Relaxed surfaces of GeCoO4 (Cmmm)

Miller indices refer to the conventional cell with roughly a = 6.2 Å, b = 6.1 Å, c = 2.9 Å. A slab's termination, or an adsorbate's site, needn't be the most stable one. Unless it was free, the lattice is the bulk crystal's, which may come from another functional.

A (100) slab (3 Co, 3 Ge and 12 O atoms, net moment 3 μB), relaxed in RPBE:
18
Lattice="2.901 0 0 0 6.2948 0 0 0 22.7343" pbc="T T F"
O 0 0 6.998
O 1.45 1.967 7.988
O 1.45 4.328 7.988
Co 1.45 0 8.118
Ge 0 3.147 8.354
O 0 0 9.366
O 0 3.147 10.167
Ge 0 0 11.367
O 1.45 1.226 11.367
Co 1.45 3.147 11.367
O 1.45 5.069 11.367
O 0 3.147 12.567
O 0 0 13.368
Ge 0 3.147 14.38
Co 1.45 0 14.616
O 1.45 1.967 14.746
O 1.45 4.328 14.746
O 0 0 15.736

A (100) slab with O added as an adsorbate (6 Co, 6 Ge and 25 O atoms, net moment 5.9 μB), relaxed in RPBE with the first 22 atoms held:
37
Lattice="5.802 0 0 0 6.2948 0 0 0 22.7343" pbc="T T F"
O 0 0 5.748
O 2.901 0 5.748
O 1.45 1.967 6.738
O 4.351 1.967 6.738
O 1.45 4.328 6.738
O 4.351 4.328 6.738
Co 1.45 0 6.868
Co 4.351 0 6.868
Ge 0 3.147 7.104
Ge 2.901 3.147 7.104
O 0 0 8.116
O 2.901 0 8.116
O 0 3.147 8.917
O 2.901 3.147 8.917
Ge 0 0 10.117
Ge 2.901 0 10.117
O 1.45 1.226 10.117
O 4.351 1.226 10.117
Co 1.45 3.147 10.117
Co 4.351 3.147 10.117
O 1.45 5.069 10.117
O 4.351 5.069 10.117
O 0.004 3.129 11.291
O 2.901 3.131 11.365
O 2.892 0.034 12.105
O 5.791 0.031 12.099
Ge 5.759 3.244 13.072
Ge 2.961 3.243 13.229
Co 4.351 0.067 13.349
O 1.413 4.349 13.31
Co 1.418 6.256 13.344
O 4.413 2.012 13.415
O 1.358 1.889 13.5
O 4.37 4.409 13.501
O 2.888 6.269 14.457
O 5.788 6.269 14.485
O 2.121 2.409 14.704

A (100) slab with O added as an adsorbate (6 Co, 6 Ge and 25 O atoms, net moment 4.9 μB), relaxed in RPBE with the first 22 atoms held:
37
Lattice="5.802 0 0 0 6.2948 0 0 0 22.7343" pbc="T T F"
O 0 0 5.748
O 2.901 0 5.748
O 1.45 1.967 6.738
O 4.351 1.967 6.738
O 1.45 4.328 6.738
O 4.351 4.328 6.738
Co 1.45 0 6.868
Co 4.351 0 6.868
Ge 0 3.147 7.104
Ge 2.901 3.147 7.104
O 0 0 8.116
O 2.901 0 8.116
O 0 3.147 8.917
O 2.901 3.147 8.917
Ge 0 0 10.117
Ge 2.901 0 10.117
O 1.45 1.226 10.117
O 4.351 1.226 10.117
Co 1.45 3.147 10.117
Co 4.351 3.147 10.117
O 1.45 5.069 10.117
O 4.351 5.069 10.117
O 0 3.147 11.317
O 2.901 3.147 11.313
O 0.001 0 12.071
O 2.901 0 12.249
Ge 0 3.147 13.127
Ge 2.902 3.147 13.111
Co 1.38 0 13.386
Co 4.424 0 13.386
O 1.445 1.967 13.496
O 4.358 1.967 13.495
O 1.445 4.328 13.496
O 4.358 4.328 13.495
O 0 0 14.476
O 2.254 0 15.037
O 3.551 0 15.037

A (100) slab with Cl added as an adsorbate (1 Cl, 6 Co, 6 Ge and 24 O atoms, net moment 5 μB), relaxed in RPBE with the first 22 atoms held:
37
Lattice="5.802 0 0 0 6.2948 0 0 0 22.7343" pbc="T T F"
O 0 0 5.748
O 2.901 0 5.748
O 1.45 1.967 6.738
O 4.351 1.967 6.738
O 1.45 4.328 6.738
O 4.351 4.328 6.738
Co 1.45 0 6.868
Co 4.351 0 6.868
Ge 0 3.147 7.104
Ge 2.901 3.147 7.104
O 0 0 8.116
O 2.901 0 8.116
O 0 3.147 8.917
O 2.901 3.147 8.917
Ge 0 0 10.117
Ge 2.901 0 10.117
O 1.45 1.226 10.117
O 4.351 1.226 10.117
Co 1.45 3.147 10.117
Co 4.351 3.147 10.117
O 1.45 5.069 10.117
O 4.351 5.069 10.117
O 0 3.145 11.317
O 2.901 3.144 11.323
O 2.901 0.016 12.124
O 0 0.011 12.16
Ge 0 3.163 13.119
Ge 2.901 3.155 13.132
Co 1.496 0.023 13.358
Co 4.306 0.023 13.358
O 1.45 1.967 13.513
O 4.352 1.967 13.513
O 1.459 4.34 13.489
O 4.343 4.34 13.489
O 2.901 0.012 14.494
O 0 6.172 14.648
Cl 0 0.767 16.091

A (100) slab with Cl added as an adsorbate (1 Cl, 6 Co, 6 Ge and 24 O atoms, net moment 5.2 μB), relaxed in RPBE with the first 22 atoms held:
37
Lattice="5.802 0 0 0 6.2948 0 0 0 22.7343" pbc="T T F"
O 0 0 5.748
O 2.901 0 5.748
O 1.45 1.967 6.738
O 4.351 1.967 6.738
O 1.45 4.328 6.738
O 4.351 4.328 6.738
Co 1.45 0 6.868
Co 4.351 0 6.868
Ge 0 3.147 7.104
Ge 2.901 3.147 7.104
O 0 0 8.116
O 2.901 0 8.116
O 0 3.147 8.917
O 2.901 3.147 8.917
Ge 0 0 10.117
Ge 2.901 0 10.117
O 1.45 1.226 10.117
O 4.351 1.226 10.117
Co 1.45 3.147 10.117
Co 4.351 3.147 10.117
O 1.45 5.069 10.117
O 4.351 5.069 10.117
O 0 3.147 11.318
O 2.901 3.147 11.325
O 2.901 0 12.142
O 0 0 12.16
Ge 2.901 3.147 13.133
Ge 5.801 3.147 13.119
Co 1.505 0 13.365
Co 4.296 0 13.365
O 1.457 1.963 13.508
O 4.344 1.963 13.508
O 1.457 4.331 13.508
O 4.344 4.331 13.508
O 2.901 0 14.511
O 0 0 14.577
Cl 0 0 16.262
